Relaxed structures: FrOsF6

In FrOsF6, every Fr atom was replaced by Rb or Cs. Each began in the structure of FrOsF6, and the atoms and the lattice relaxed within its symmetry.

FrOsF6 (R-3m), spin-polarized, relaxed in MS-B86bl (VASP):
{"group": "R-3m", "cell": {"a": 8.563, "c": 8.706}, "sites": [["F", "18h", 0.1044, 0.2088, 0.6285], ["Fr", "3a", 0, 0, 0], ["Os", "3b", 0, 0, 0.5]]}

CsOsF6 (R-3m), spin-polarized, relaxed in MS-B86bl (VASP):
{"group": "R-3m", "cell": {"a": 8.472, "c": 8.506}, "sites": [["Cs", "3a", 0, 0, 0], ["F", "18h", 0.1054, 0.2108, 0.6318], ["Os", "3b", 0, 0, 0.5]]}

CsOsF6 (R-3m), held on the lattice of FrOsF6, spin-polarized, relaxed in HSE06 (our DFT code) (doubtful: two programs disagree under PBEsol):
{"group": "R-3m", "cell": {"a": 8.289, "c": 8.412}, "sites": [["Cs", "3a", 0, 0, 0], ["F", "18h", 0.1061, 0.2121, 0.6313], ["Os", "3b", 0, 0, 0.5]]}

CsOsF6 (R-3m), held on the lattice of FrOsF6, spin-polarized, relaxed in PBEsol (our DFT code) (doubtful: two programs disagree under PBEsol):
{"group": "R-3m", "cell": {"a": 8.179, "c": 8.175}, "sites": [["Cs", "3a", 0, 0, 0], ["F", "18h", 0.108, 0.2159, 0.6361], ["Os", "3b", 0, 0, 0.5]]}

CsOsF6 (R-3m), held on the lattice of FrOsF6, spin-polarized, relaxed in r2SCAN (our DFT code) (doubtful: two programs disagree under PBEsol):
{"group": "R-3m", "cell": {"a": 8.158, "c": 8.184}, "sites": [["Cs", "3a", 0, 0, 0], ["F", "18h", 0.1082, 0.2164, 0.6359], ["Os", "3b", 0, 0, 0.5]]}

CsOsF6 (R-3m), held on the lattice of FrOsF6, spin-polarized, relaxed in MS-B86bl (VASP):
{"group": "R-3m", "cell": {"a": 8.573, "c": 8.657}, "sites": [["Cs", "3a", 0, 0, 0], ["F", "18h", 0.1043, 0.2085, 0.6294], ["Os", "3b", 0, 0, 0.5]]}
